Relaxed structures from a DFT study of an O vacancy holding one H in amorphous InGaZnO4 of low density (5.24 g/cm³)

They can include metastable forms and reference structures, such as a clean host or a free molecule. Learned potentials proposed many of the starting structures, and made any amorphous part.

A periodic cell (Ga24HIn24O95Zn24, charge +1), relaxed in r2SCAN:
168
Lattice="13.1051 0 0 0 13.1051 0 0 0 13.1051" pbc="T T T"
O 5.716 12.612 0.05
Ga 9.702 7.627 0.13
Zn 4.981 1.895 0.16
Zn 10.732 4.527 0.153
O 0.28 10.465 0.171
O 5.164 4.046 0.341
O 1.332 5.438 0.309
O 11.436 8.143 0.332
O 9.344 5.871 0.518
O 5.611 9.449 0.498
Zn 7.559 10.107 0.525
In 2.532 7.122 0.613
Ga 4.68 11.094 0.606
Zn 12.423 12.065 0.677
O 3.223 1.256 0.752
O 2.863 11.323 0.849
O 10.789 13.07 0.956
O 6.629 6.632 1.121
O 8.728 8.74 1.228
O 8.096 11.837 1.275
O 6.352 1.982 1.594
Ga 0.561 4.392 1.646
O 10.252 3.255 1.658
In 1.54 0.77 1.824
O 12.044 5.423 1.756
Zn 5.494 7.995 1.841
O 0.416 2.565 1.864
Ga 8.115 5.955 1.89
O 1.273 8.276 1.942
In 12.515 7.473 2.041
Zn 1.401 10.323 2.014
Ga 5.636 3.688 2.062
In 6.497 13.005 2.173
O 3.779 7.024 2.29
Ga 9.545 12.621 2.257
Zn 11.737 2.066 2.37
In 8.448 2.613 2.476
O 7.298 4.377 2.533
O 5.097 11.442 2.475
O 0.298 12.081 2.485
Zn 9.882 9.295 2.608
O 8.279 0.682 3.072
O 1.313 5.047 3.249
In 10.755 4.722 3.339
O 4.429 3.8 3.402
O 9.161 6.214 3.382
O 11.362 8.425 3.434
O 10.14 11.18 3.353
O 10.937 0.782 3.539
Zn 3.246 5.389 3.477
O 2.554 10.233 3.601
O 2.463 0.602 3.654
O 5.593 8.568 3.771
In 3.339 8.384 3.914
In 3.653 12.054 3.936
Zn 5.911 10.403 4.042
O 5.354 0.56 4.071
In 12.146 12.289 4.131
O 12.089 3.28 4.195
O 7.349 11.586 4.243
O 9.209 3.442 4.292
O 8.728 8.893 4.441
Ga 0.442 4.297 4.731
Zn 8.109 4.969 4.701
Ga 8.907 10.742 4.709
In 4.619 2.346 4.942
O 11.746 5.886 4.863
Zn 10.52 2.017 5.05
O 3.353 6.65 4.995
In 10.321 7.487 5.026
Zn 7.038 7.943 4.951
Ga 1.733 1.287 5.207
O 1.911 3.119 5.212
In 7.11 0.314 5.307
O 6.685 6.047 5.388
O 4.489 10.85 5.451
O 0.231 0.394 5.572
O 9.021 0.833 5.98
O 6.587 2.324 6.013
Zn 4.792 5.905 5.976
O 11.501 11.714 5.962
O 3.308 0.972 6.171
O 9.358 5.897 6.195
O 4.259 3.964 6.336
O 8.862 11.009 6.5
O 0.43 4.672 6.592
In 11.246 4.861 6.657
O 10.499 2.969 6.814
Ga 2.387 3.989 6.88
Zn 9.971 12.547 6.922
O 7.36 8.352 6.975
O 10.493 8.569 6.959
Ga 4.768 11.398 7.136
O 6.17 12.581 7.056
In 8.525 2.542 7.194
Ga 12.792 12.583 7.15
In 7.664 6.222 7.389
Ga 8.852 9.401 7.376
Zn 5.643 3.334 7.529
O 0.278 10.87 7.668
O 2.624 5.561 7.822
O 5.426 6.519 7.836
In 12.227 9.245 7.926
Ga 2.831 0.891 7.961
O 7.378 4.177 8.054
O 11.29 0.046 8.228
Zn 0.62 5.925 8.181
O 1.113 0.203 8.34
O 2.327 2.701 8.292
O 0.587 7.846 8.285
Zn 5.622 8.364 8.26
O 3.566 12.268 8.379
O 5.197 10.19 8.483
Ga 6.282 0.398 8.607
O 4.966 1.73 8.624
O 11.541 5.668 8.551
O 7.94 1.123 8.685
Ga 4 5.905 8.95
O 8.52 10.059 9.046
Zn 1.388 11.553 9.087
O 12.426 2.853 9.168
O 8.601 6.619 9.272
Ga 11.332 1.41 9.412
Ga 1.074 3.153 9.578
O 4.91 4.432 9.642
O 9.844 2.61 9.727
Zn 11.086 4.14 9.796
O 3.617 7.526 9.771
Zn 6.772 10.407 9.774
Zn 7.019 4.608 9.946
In 10.669 7.001 9.912
O 11.232 9.028 9.859
O 1.046 4.959 9.964
Zn 4.331 11.572 9.992
In 1.63 8.086 10.082
O 6.166 12.398 10.123
Ga 5.065 2.699 10.241
O 6.309 8.47 10.291
Ga 8.339 1.799 10.378
O 1.113 10.179 10.383
Ga 7.665 7.316 10.702
O 6.881 2.833 10.77
In 9.542 10.118 10.781
H 2.424 12.434 10.951
O 1.266 2.224 11.143
O 11.547 0.922 11.194
O 13.09 7.448 11.215
O 11.005 5.423 11.287
O 6.944 5.808 11.44
O 4.364 1.641 11.46
O 9.188 8.056 11.492
O 8.492 0.448 11.626
In 4.584 8.491 11.552
O 4.204 10.593 11.573
In 0.052 5.398 11.723
O 7.67 10.707 11.685
In 12.324 9.33 11.877
O 10.919 11.007 11.94
Ga 7.029 12.444 11.873
In 2.523 0.807 11.976
Ga 12.81 1.882 12.141
O 2.463 8.526 12.152
In 2.093 10.612 12.181
Zn 10.285 12.907 12.194
O 4.344 6.734 12.59
O 12.367 3.587 12.658
Ga 5.764 5.66 12.867
O 0.524 0.455 13.062

A periodic cell (Ga24HIn24O95Zn24, charge +1), relaxed in HSE06:
168
Lattice="13.1051 0 0 0 13.1051 0 0 0 13.1051" pbc="T T T"
O 5.717 12.597 0.032
Ga 9.687 7.625 0.121
O 0.281 10.476 0.138
Zn 4.943 1.97 0.167
Zn 10.74 4.522 0.151
O 1.346 5.444 0.322
O 11.412 8.149 0.32
O 5.14 4.073 0.387
O 9.346 5.872 0.514
O 5.601 9.457 0.502
Zn 7.541 10.088 0.507
In 2.518 7.148 0.618
Ga 4.683 11.099 0.605
Zn 12.452 12.076 0.686
O 3.217 1.246 0.75
O 2.87 11.294 0.844
O 10.767 12.989 0.928
O 6.619 6.613 1.161
O 8.721 8.734 1.217
O 8.044 11.819 1.261
O 6.334 1.992 1.589
O 10.27 3.282 1.669
Ga 0.593 4.434 1.686
In 1.538 0.808 1.823
O 12.066 5.443 1.774
Zn 5.482 7.996 1.839
O 0.444 2.608 1.871
Ga 8.123 5.939 1.884
O 1.23 8.291 1.897
In 12.49 7.499 2.02
Zn 1.414 10.321 2.014
Ga 5.654 3.691 2.09
In 6.482 13.036 2.146
Ga 9.505 12.577 2.199
O 3.749 7.073 2.305
Zn 11.77 2.135 2.415
In 8.487 2.614 2.48
O 7.328 4.355 2.522
O 5.092 11.481 2.474
O 0.312 12.096 2.486
Zn 9.855 9.286 2.619
O 8.293 0.684 3.001
In 10.766 4.753 3.346
O 1.333 5.062 3.29
O 10.12 11.184 3.331
O 4.454 3.822 3.431
O 9.165 6.217 3.373
O 11.341 8.409 3.426
O 10.962 0.826 3.533
Zn 3.263 5.425 3.491
O 2.465 0.603 3.641
O 2.569 10.228 3.611
O 5.606 8.601 3.773
In 3.384 8.411 3.949
In 3.643 12.059 3.923
Zn 5.913 10.445 4.028
O 5.362 0.582 4.071
In 12.138 12.327 4.098
O 12.098 3.322 4.198
O 9.225 3.459 4.28
O 7.366 11.605 4.255
O 8.736 8.905 4.455
Zn 8.126 4.988 4.696
Ga 8.921 10.758 4.712
Ga 0.452 4.31 4.757
In 4.636 2.353 4.948
O 11.726 5.901 4.889
Zn 7.039 7.946 4.949
Zn 10.508 2.029 5.048
O 3.383 6.685 5.011
In 10.321 7.495 5.032
Ga 1.736 1.282 5.192
O 1.893 3.111 5.237
In 7.093 0.316 5.307
O 6.684 6.048 5.387
O 4.492 10.895 5.445
O 0.255 0.362 5.556
O 11.466 11.754 5.904
O 8.998 0.844 5.963
O 6.592 2.328 6.002
Zn 4.794 5.892 5.993
O 3.301 0.977 6.165
O 9.347 5.913 6.196
O 4.259 3.948 6.342
O 8.87 10.999 6.502
O 0.419 4.673 6.606
In 11.228 4.865 6.659
O 10.469 2.988 6.808
Ga 2.397 3.953 6.898
Zn 9.949 12.561 6.913
O 7.364 8.34 6.976
O 10.492 8.561 6.954
Ga 4.78 11.424 7.133
O 6.191 12.592 7.062
Ga 12.753 12.554 7.113
In 8.51 2.539 7.183
In 7.65 6.213 7.378
Ga 8.852 9.392 7.361
Zn 5.654 3.325 7.533
O 0.179 10.83 7.662
O 2.635 5.514 7.847
O 5.421 6.524 7.841
Ga 2.77 0.845 7.931
O 7.388 4.177 8.042
In 12.217 9.164 7.957
O 11.279 0.05 8.207
Zn 0.633 5.906 8.188
O 1.081 0.14 8.307
O 2.316 2.654 8.294
O 0.607 7.822 8.314
Zn 5.632 8.372 8.253
O 3.59 12.295 8.369
O 11.503 5.657 8.549
O 5.205 10.202 8.463
Ga 6.313 0.404 8.613
O 5.039 1.752 8.642
O 7.97 1.13 8.688
Ga 4.011 5.896 8.96
O 8.524 10.02 9.04
Zn 1.292 11.507 9.076
O 12.438 2.825 9.159
O 8.538 6.576 9.29
Ga 11.338 1.393 9.409
Ga 1.076 3.137 9.582
O 4.929 4.439 9.658
O 9.874 2.595 9.771
Zn 11.123 4.12 9.809
O 3.608 7.499 9.794
Zn 6.78 10.41 9.764
In 10.587 6.947 9.902
O 11.223 8.932 9.868
Zn 7.038 4.613 9.953
O 1.022 4.934 9.973
Zn 4.341 11.582 9.981
In 1.642 8.077 10.106
O 6.184 12.396 10.117
Ga 5.102 2.705 10.247
O 6.287 8.476 10.292
Ga 8.358 1.795 10.387
O 1.122 10.156 10.385
Ga 7.619 7.312 10.713
O 6.914 2.842 10.781
In 9.539 10.067 10.764
H 2.426 12.435 10.99
O 1.268 2.199 11.134
O 11.577 0.886 11.179
O 11.025 5.434 11.284
O 0.062 7.45 11.292
O 4.347 1.694 11.468
O 6.916 5.812 11.464
O 9.152 8.033 11.488
O 8.499 0.432 11.62
In 4.573 8.497 11.552
O 4.198 10.59 11.552
In 0.066 5.4 11.737
O 7.686 10.697 11.67
In 12.328 9.31 11.881
O 10.931 10.971 11.858
Ga 7.041 12.428 11.874
In 2.534 0.818 11.979
Ga 12.812 1.877 12.126
O 2.487 8.541 12.161
In 2.099 10.608 12.178
Zn 10.303 12.867 12.157
O 12.356 3.581 12.611
O 4.351 6.771 12.633
Ga 5.748 5.671 12.892
O 0.527 0.484 13.083

A periodic cell (Ga24HIn24O95Zn24, net moment 1 μB), relaxed in r2SCAN:
168
Lattice="13.1051 0 0 0 13.1051 0 0 0 13.1051" pbc="T T T"
O 5.675 12.64 0.034
Ga 9.723 7.635 0.134
Zn 10.769 4.605 0.191
Zn 4.923 2.198 0.256
O 0.261 10.234 0.335
O 1.387 5.484 0.357
O 11.483 8.036 0.359
O 5.157 4.22 0.473
O 9.329 5.888 0.51
O 5.653 9.498 0.51
Zn 7.591 10.176 0.53
In 2.575 7.123 0.621
Ga 4.677 11.108 0.614
Zn 12.324 11.852 0.642
O 3.191 1.355 0.738
O 10.812 0.027 0.926
O 2.867 11.336 0.916
O 6.689 6.72 1.179
O 8.794 8.822 1.194
O 8.098 11.954 1.213
Ga 0.415 4.237 1.456
O 6.331 2.097 1.64
O 10.195 3.246 1.629
In 1.47 0.669 1.672
Zn 11.558 1.805 1.871
O 0.288 2.372 1.93
O 12.015 5.451 1.881
Ga 8.165 6.003 1.928
Zn 5.509 8.054 1.878
In 12.576 7.432 2.128
O 1.372 8.21 2.145
Zn 1.374 10.299 2.095
In 6.438 13.083 2.125
Ga 5.66 3.822 2.176
O 3.842 6.987 2.274
Ga 9.514 12.689 2.28
O 0.221 12.05 2.408
In 8.422 2.656 2.517
O 5.097 11.483 2.474
O 7.326 4.46 2.627
Zn 9.951 9.296 2.594
O 8.198 0.718 3.082
O 1.266 4.876 3.133
O 10.098 11.194 3.302
O 10.855 0.788 3.438
In 10.809 4.655 3.392
Zn 3.136 5.358 3.411
O 9.232 6.22 3.4
O 2.393 0.554 3.533
O 4.415 3.848 3.462
O 11.411 8.472 3.466
O 2.543 10.259 3.655
In 3.205 8.334 3.832
O 5.533 8.597 3.798
In 3.643 12.091 3.943
O 5.316 0.603 4.049
In 12.098 12.32 4.047
Zn 5.869 10.43 4.051
O 7.334 11.591 4.215
O 9.217 3.445 4.331
O 12.059 3.299 4.438
O 8.722 8.877 4.409
Ga 0.507 4.237 4.703
Zn 8.134 5.009 4.711
Ga 8.875 10.722 4.663
O 11.755 5.932 4.901
O 3.253 6.612 4.95
Zn 7.012 7.983 4.933
Zn 10.566 2.01 5.026
In 4.567 2.366 4.963
In 10.322 7.478 5.022
Ga 1.695 1.27 5.075
In 7.102 0.351 5.241
O 1.973 3.083 5.192
O 6.668 6.086 5.354
O 0.199 0.374 5.486
O 4.514 10.943 5.468
O 9.018 0.856 5.913
Zn 4.756 5.946 5.899
O 11.487 11.658 5.855
O 6.583 2.371 5.953
O 3.25 0.905 6.081
O 9.354 5.883 6.207
O 4.249 4.003 6.348
O 8.845 10.993 6.456
O 0.521 4.676 6.571
In 11.293 4.799 6.619
Zn 9.936 12.528 6.813
O 10.505 2.921 6.886
Ga 2.387 3.998 6.9
O 7.362 8.394 6.974
O 10.46 8.543 6.978
Ga 12.741 12.528 7.041
In 8.498 2.565 7.126
Ga 4.83 11.51 7.136
O 6.271 12.652 7.054
In 7.639 6.267 7.352
Ga 8.854 9.427 7.388
Zn 5.683 3.417 7.493
O 5.392 6.622 7.754
O 0.081 10.878 7.835
Ga 2.709 0.825 7.859
O 2.628 5.542 7.909
O 7.409 4.226 8.005
In 12.198 9.142 7.953
O 11.24 0.076 8.058
O 1.022 0.153 8.234
Zn 0.634 5.897 8.233
Zn 5.61 8.452 8.23
O 2.329 2.64 8.251
O 0.636 7.839 8.293
O 3.744 12.471 8.356
O 11.583 5.683 8.505
O 5.221 10.28 8.482
Ga 6.319 0.467 8.617
O 8.006 1.163 8.698
O 5.151 1.899 8.668
Ga 4.045 5.986 8.936
O 12.43 2.81 9.071
O 8.56 10.101 9.064
Ga 11.179 1.488 9.165
O 8.526 6.586 9.304
Zn 0.775 11.721 9.417
Ga 1.064 3.049 9.559
O 9.856 2.709 9.731
O 5.041 4.616 9.669
Zn 11.214 4.145 9.807
O 3.635 7.612 9.758
Zn 6.794 10.492 9.761
Zn 7.205 4.751 9.93
In 10.622 6.949 9.893
O 11.221 8.974 9.898
O 1.02 4.827 9.995
Zn 4.279 11.678 10.018
In 1.651 8.14 10.098
O 6.164 12.464 10.142
Ga 5.229 2.886 10.236
O 6.312 8.554 10.279
Ga 8.373 1.877 10.384
O 0.957 10.175 10.548
Ga 7.647 7.405 10.73
O 7.019 3.013 10.807
In 9.591 10.141 10.81
H 2.834 12.546 10.844
O 11.381 0.735 10.913
O 1.255 1.852 10.941
Ga 0.037 0.461 11.184
O 0.035 7.394 11.179
O 11 5.409 11.256
O 4.457 1.986 11.534
O 6.998 5.893 11.502
O 9.198 8.092 11.502
In 4.577 8.562 11.54
O 4.145 10.625 11.588
O 8.459 0.539 11.661
O 7.717 10.779 11.682
In 0.096 5.389 11.766
In 2.804 0.854 11.92
In 12.354 9.222 11.909
Ga 7.021 12.501 11.887
O 10.973 10.995 12.04
O 2.455 8.561 12.192
Zn 10.207 12.934 12.19
In 2.022 10.658 12.287
O 4.396 6.816 12.583
O 0.717 12.997 12.821
O 12.494 3.822 12.938
Ga 5.823 5.773 12.911

A periodic cell (Ga24HIn24O95Zn24, net moment 1 μB), relaxed in HSE06:
168
Lattice="13.1051 0 0 0 13.1051 0 0 0 13.1051" pbc="T T T"
O 5.683 12.623 0.02
Ga 9.719 7.651 0.131
Zn 10.768 4.607 0.18
Zn 4.876 2.254 0.267
O 11.473 8.057 0.348
O 0.268 10.262 0.296
O 1.411 5.483 0.357
O 5.138 4.248 0.509
O 9.335 5.906 0.507
O 5.667 9.519 0.53
Zn 7.594 10.187 0.527
In 2.563 7.136 0.634
Ga 4.69 11.109 0.625
O 3.184 1.344 0.742
Zn 12.359 11.878 0.662
O 10.809 0.007 0.927
O 2.882 11.297 0.886
O 6.691 6.714 1.202
O 8.799 8.832 1.189
O 8.086 11.965 1.22
Ga 0.42 4.261 1.463
O 6.318 2.109 1.631
O 10.191 3.255 1.615
In 1.463 0.713 1.686
Zn 11.549 1.816 1.866
O 0.28 2.393 1.931
O 12.027 5.473 1.894
Ga 8.175 5.997 1.922
Zn 5.507 8.06 1.872
In 6.438 0.007 2.106
In 12.556 7.457 2.109
O 1.336 8.224 2.103
Zn 1.39 10.297 2.083
Ga 5.668 3.824 2.195
O 3.82 7.031 2.287
Ga 9.508 12.69 2.277
O 0.237 12.058 2.427
In 8.433 2.667 2.506
O 5.098 11.527 2.475
O 7.338 4.454 2.611
Zn 9.937 9.308 2.605
O 8.199 0.739 3.054
O 1.274 4.87 3.147
O 10.087 11.203 3.302
O 10.854 0.794 3.43
In 10.817 4.674 3.387
Zn 3.135 5.38 3.422
O 9.236 6.225 3.39
O 2.395 0.552 3.531
O 4.431 3.861 3.485
O 11.397 8.463 3.459
O 2.57 10.254 3.646
O 5.551 8.625 3.801
In 3.257 8.359 3.863
In 3.641 12.1 3.933
Zn 5.871 10.466 4.043
In 12.104 12.35 4.042
O 5.327 0.625 4.052
O 7.347 11.608 4.237
O 9.225 3.464 4.299
O 12.052 3.315 4.42
O 8.728 8.889 4.422
Ga 0.503 4.227 4.706
Zn 8.151 5.029 4.704
Ga 8.883 10.734 4.673
O 11.734 5.939 4.911
Zn 7.019 7.98 4.932
Zn 10.548 2.036 5.014
In 4.584 2.371 4.972
O 3.278 6.641 4.956
In 10.324 7.489 5.019
Ga 1.703 1.264 5.076
In 7.095 0.361 5.242
O 1.954 3.073 5.203
O 6.67 6.086 5.359
O 0.217 0.359 5.481
O 4.509 10.974 5.459
O 11.476 11.693 5.83
O 9.003 0.869 5.911
Zn 4.758 5.93 5.91
O 6.584 2.369 5.965
O 3.254 0.915 6.079
O 9.343 5.908 6.203
O 4.244 3.987 6.354
O 8.861 10.986 6.464
O 0.513 4.673 6.567
In 11.271 4.819 6.613
Zn 9.931 12.544 6.808
O 10.472 2.962 6.862
Ga 2.379 3.975 6.902
O 7.375 8.379 6.979
O 10.472 8.546 6.964
Ga 12.728 12.519 7.034
In 8.492 2.559 7.138
Ga 4.832 11.521 7.129
O 6.272 12.659 7.051
In 7.635 6.255 7.348
Ga 8.865 9.417 7.379
Zn 5.68 3.407 7.505
Ga 2.691 0.805 7.845
O 5.389 6.618 7.758
O 0.011 10.86 7.841
O 2.629 5.509 7.917
O 7.413 4.225 7.999
In 12.195 9.102 7.971
O 11.238 0.085 8.055
O 1.024 0.11 8.207
O 2.313 2.616 8.245
Zn 0.635 5.879 8.224
Zn 5.637 8.452 8.214
O 0.636 7.82 8.305
O 3.747 12.473 8.351
O 11.555 5.674 8.499
O 5.232 10.28 8.458
Ga 6.326 0.463 8.615
O 8.006 1.168 8.703
O 5.169 1.894 8.686
Ga 4.045 5.971 8.931
O 12.436 2.777 9.081
O 8.566 10.074 9.058
Ga 11.191 1.458 9.203
O 8.502 6.564 9.313
Zn 0.758 11.688 9.407
Ga 1.065 3.033 9.564
O 9.869 2.682 9.749
O 5.043 4.602 9.66
Zn 11.227 4.126 9.793
O 3.612 7.573 9.773
Zn 6.804 10.482 9.755
Zn 7.197 4.745 9.935
In 10.588 6.911 9.896
O 11.212 8.911 9.897
O 0.995 4.808 9.996
Zn 4.294 11.654 9.995
In 1.644 8.118 10.105
O 6.174 12.452 10.131
Ga 5.235 2.879 10.245
O 6.302 8.544 10.274
Ga 8.377 1.869 10.39
O 0.969 10.14 10.54
Ga 7.628 7.394 10.734
O 7.024 3.005 10.809
In 9.588 10.101 10.794
O 11.398 0.717 10.937
O 1.279 1.835 10.937
H 2.823 12.519 10.892
Ga 0.051 0.466 11.219
O 11.014 5.396 11.244
O 0.059 7.393 11.217
O 4.425 2.022 11.544
O 6.973 5.894 11.512
O 9.176 8.076 11.499
In 4.56 8.541 11.515
O 4.144 10.59 11.549
O 8.459 0.524 11.653
O 7.732 10.774 11.671
In 0.114 5.392 11.771
In 2.815 0.843 11.931
In 12.358 9.223 11.904
Ga 7.026 12.486 11.876
O 10.963 10.967 11.988
O 2.462 8.54 12.188
Zn 10.209 12.899 12.189
In 2.045 10.617 12.267
O 4.411 6.853 12.629
O 12.508 3.853 12.948
Ga 5.818 5.786 12.933
O 0.708 13.058 12.869

A periodic cell (Ga24HIn24O95Zn24, charge -1), relaxed in r2SCAN:
168
Lattice="13.1051 0 0 0 13.1051 0 0 0 13.1051" pbc="T T T"
O 0.369 0.464 0.035
Zn 4.855 1.966 0.125
Zn 10.724 4.53 0.121
O 5.716 12.607 0.059
Ga 9.681 7.655 0.163
O 5.102 4.112 0.329
O 1.32 5.464 0.329
O 0.257 10.478 0.277
O 11.424 8.148 0.355
O 9.333 5.893 0.527
O 5.665 9.456 0.53
Zn 7.564 10.169 0.549
Ga 4.672 11.063 0.549
O 3.148 1.213 0.62
In 2.492 7.194 0.604
Zn 12.372 12.063 0.727
O 2.877 11.176 0.921
O 10.754 0.088 1.022
O 6.603 6.638 1.156
O 8.723 8.781 1.251
O 8.118 11.877 1.336
O 6.316 2.024 1.528
O 10.214 3.231 1.574
Ga 0.51 4.35 1.611
O 12.008 5.409 1.744
In 1.518 0.815 1.769
Ga 8.104 5.967 1.899
Zn 5.483 8.026 1.852
Zn 11.594 1.839 2.035
O 0.312 2.55 1.997
Ga 5.61 3.721 2.03
O 1.248 8.248 2
Zn 1.387 10.306 2.01
In 12.492 7.451 2.068
In 6.459 13.051 2.119
O 3.76 7.061 2.282
In 8.413 2.647 2.439
Ga 9.522 12.666 2.351
O 7.268 4.394 2.529
O 5.109 11.453 2.457
O 0.283 12.129 2.514
Zn 9.896 9.353 2.603
O 8.219 0.74 3.107
O 1.287 5.039 3.217
In 10.781 4.683 3.338
O 4.401 3.826 3.37
Zn 3.215 5.417 3.446
O 9.168 6.2 3.381
O 11.352 8.459 3.429
O 10.147 11.203 3.389
O 10.903 0.809 3.546
O 2.468 0.633 3.601
O 2.498 10.242 3.653
O 5.584 8.593 3.79
In 3.323 8.404 3.913
In 3.632 12.06 3.863
O 5.376 0.602 4.024
Zn 5.934 10.441 3.999
O 9.219 3.451 4.239
In 12.175 12.363 4.158
O 7.38 11.602 4.272
O 12.059 3.342 4.365
O 8.715 8.899 4.434
Ga 0.468 4.308 4.734
Zn 8.121 4.957 4.723
Ga 8.913 10.736 4.74
O 11.749 5.956 4.834
In 4.648 2.376 4.909
O 3.348 6.659 4.985
In 10.3 7.497 5.003
Zn 7.03 7.948 4.95
Zn 10.543 2.073 5.058
In 7.188 0.411 5.228
Ga 1.756 1.315 5.162
O 1.929 3.15 5.204
O 6.69 6.052 5.401
O 4.514 10.916 5.397
O 0.282 0.413 5.617
O 6.659 2.426 5.907
O 9.086 0.873 6.014
Zn 4.786 5.934 5.987
O 11.547 11.744 5.968
O 3.337 1.021 6.112
O 9.364 5.897 6.184
O 4.276 3.99 6.316
O 8.932 10.995 6.527
O 0.463 4.723 6.595
In 11.288 4.895 6.619
O 10.492 3.033 6.839
Ga 2.412 3.991 6.885
Zn 10.02 12.556 6.917
O 7.388 8.352 6.97
O 10.48 8.544 6.956
Ga 4.965 11.484 7.03
O 6.367 12.654 6.982
Ga 12.861 12.534 7.183
In 8.569 2.514 7.315
Zn 5.738 3.385 7.435
In 7.695 6.238 7.402
Ga 8.869 9.399 7.414
O 0.222 10.787 7.684
O 5.416 6.554 7.843
Ga 2.871 0.874 7.905
O 2.654 5.542 7.856
In 12.18 9.178 7.989
O 7.406 4.217 8.084
O 11.346 0.021 8.249
O 2.281 2.651 8.24
Zn 0.66 5.912 8.227
Zn 5.655 8.401 8.216
O 0.581 7.824 8.338
O 4.1 12.633 8.329
O 1.292 13.075 8.304
O 5.302 10.236 8.355
Ga 6.1 0.402 8.597
O 5.065 1.964 8.603
O 11.524 5.666 8.56
O 7.813 1.127 8.727
Ga 4.004 5.957 8.996
Zn 1.502 11.242 9.029
O 8.508 10.046 9.078
O 12.428 2.8 9.181
H 2.868 10.374 9.183
O 8.6 6.627 9.308
Ga 11.308 1.38 9.432
O 9.794 2.572 9.635
Ga 1.087 3.083 9.589
Zn 11.063 4.103 9.71
O 4.92 4.589 9.831
O 3.544 7.556 9.804
Zn 6.75 10.471 9.769
O 11.159 9.007 9.882
Zn 4.131 11.415 9.868
Zn 7.036 4.689 9.98
O 1.049 4.886 9.969
In 10.702 6.964 10.009
O 6.132 12.381 10.119
In 1.56 8.165 10.159
Ga 5.096 2.81 10.261
O 6.278 8.512 10.263
Ga 8.278 1.807 10.382
O 0.723 10.125 10.556
Ga 7.647 7.386 10.702
O 6.914 2.935 10.837
In 9.531 10.135 10.818
O 1.298 2.098 11.111
O 11.471 0.981 11.231
O 12.979 7.376 11.202
O 10.984 5.295 11.294
O 4.346 1.698 11.403
O 6.954 5.89 11.488
O 9.176 8.073 11.526
In 4.527 8.54 11.528
O 4.273 10.617 11.615
O 8.449 0.479 11.653
In 0.069 5.354 11.722
O 7.677 10.741 11.712
In 2.598 0.527 11.776
Ga 6.964 12.465 11.819
In 12.324 9.367 11.928
O 10.862 11.042 12.031
Ga 12.851 1.86 12.114
In 2.022 10.856 12.13
O 2.396 8.644 12.162
Zn 10.234 12.941 12.244
O 4.312 6.808 12.605
O 12.462 3.569 12.733
Ga 5.73 5.721 12.863
